Relaxed structures from a DFT study of N2H4 adsorbed on bare β-Ga2O3(010)

They can include metastable forms and reference structures, such as a clean host or a free molecule. Learned potentials proposed many of the starting structures, and made any amorphous part.

A slab (Ga48H4N2O72), relaxed in r2SCAN+rVV10 with the first 40 atoms held:
126
Lattice="11.595 0 0 -2.9132 11.8541 0 0 0 25" pbc="T T F"
O 1.456 0.069 5.014
O 7.253 0.069 5.014
O 1.499 3.641 5.036
O 7.296 3.641 5.036
O 4.134 3.983 5
O 9.931 3.983 5
O -1.263 7.878 5.001
O 4.535 7.878 5.001
O 1.372 8.219 5.035
O 7.17 8.219 5.035
O 1.415 11.791 5.014
O 7.213 11.791 5.014
Ga 1.415 1.8 5.404
Ga 7.213 1.8 5.404
Ga -0.049 4.481 5.366
Ga 5.748 4.481 5.366
Ga 2.92 7.38 5.366
Ga 8.718 7.38 5.366
Ga 1.456 10.06 5.404
Ga 7.253 10.06 5.404
Ga 4.34 0.983 6.488
Ga 10.137 0.983 6.488
Ga 3.006 4.064 6.47
Ga 8.803 4.064 6.47
Ga -0.135 7.796 6.471
Ga 5.663 7.796 6.471
Ga -1.469 10.877 6.488
Ga 4.329 10.877 6.488
O 0.099 5.854 6.574
O 5.896 5.854 6.574
O 2.772 6.006 6.574
O 8.57 6.006 6.574
O 0.068 2.008 6.723
O 5.866 2.008 6.723
O 2.818 2.07 6.684
O 8.616 2.07 6.684
O 0.053 9.79 6.684
O 5.85 9.79 6.684
O 2.803 9.852 6.723
O 8.6 9.852 6.723
O 4.293 0.018 8.104
O 7.29 0.005 8.086
O 10.09 0.001 8.086
O 1.567 3.878 8.119
O 7.354 3.88 8.135
O 4.193 4.079 8.051
O 9.983 4.071 8.057
O -1.321 7.781 8.052
O 4.483 7.79 8.059
O 1.305 7.981 8.119
O 7.113 7.98 8.134
O -1.421 11.842 8.104
Ga 1.329 1.897 8.239
Ga 0.011 4.912 8.189
Ga 5.808 4.933 8.199
Ga 2.861 6.948 8.189
Ga 8.659 6.926 8.2
Ga 1.543 9.963 8.239
Ga 7.119 1.909 8.251
Ga 7.348 9.95 8.251
Ga 3.008 4.037 9.533
Ga -0.135 7.822 9.533
Ga 4.312 1.024 9.634
Ga 10.115 1.01 9.594
Ga 8.808 4.003 9.551
Ga 5.66 7.856 9.551
Ga -1.439 10.836 9.633
Ga 4.353 10.85 9.594
O 0.129 1.885 9.727
O 5.938 1.861 9.745
O 2.761 2.07 9.666
O 8.569 2.056 9.662
O 0.041 5.917 9.702
O 2.832 5.943 9.703
O 8.623 5.907 9.711
O 5.845 5.952 9.711
O 0.113 9.79 9.667
O 5.899 9.803 9.663
O 2.744 9.974 9.726
O 8.53 9.999 9.745
O 4.264 3.966 11.031
O -1.39 7.894 11.032
O 7.286 3.84 11.142
O 1.499 3.868 11.122
O 10.066 3.903 11.097
O 1.375 7.991 11.122
O 4.403 7.957 11.098
O 7.183 8.02 11.142
O 4.223 0.038 11.204
O 10.031 0.084 11.22
O -1.349 11.822 11.203
O 4.437 11.775 11.22
Ga 1.331 1.893 11.285
Ga -0.014 4.963 11.314
Ga 5.788 4.964 11.305
Ga 2.888 6.896 11.315
Ga 8.68 6.896 11.305
Ga 1.543 9.966 11.284
Ga 7.036 1.859 11.363
Ga 7.434 10 11.364
Ga 10.176 1.476 12.405
Ga 2.95 4.116 12.362
Ga 8.698 4.124 12.394
Ga -0.076 7.743 12.362
Ga 5.771 7.736 12.395
Ga 4.293 10.383 12.405
Ga 4.328 1.208 12.628
Ga -1.453 10.652 12.629
O 2.846 2.301 12.743
O 0.028 9.559 12.742
O 0.228 1.863 12.822
O 5.931 1.887 12.832
O 8.63 2.292 12.799
O 2.882 5.843 12.785
O 8.668 5.855 12.786
O -0.006 6.016 12.785
O 5.803 6.005 12.786
O 5.839 9.566 12.801
O 2.646 9.996 12.822
O 8.539 9.973 12.833
H 1.875 0.992 13.917
H 1.002 10.866 13.915
N 2.171 0.027 14.148
N 0.706 11.831 14.147
H 3.993 0.246 15.053
H -1.116 11.611 15.054
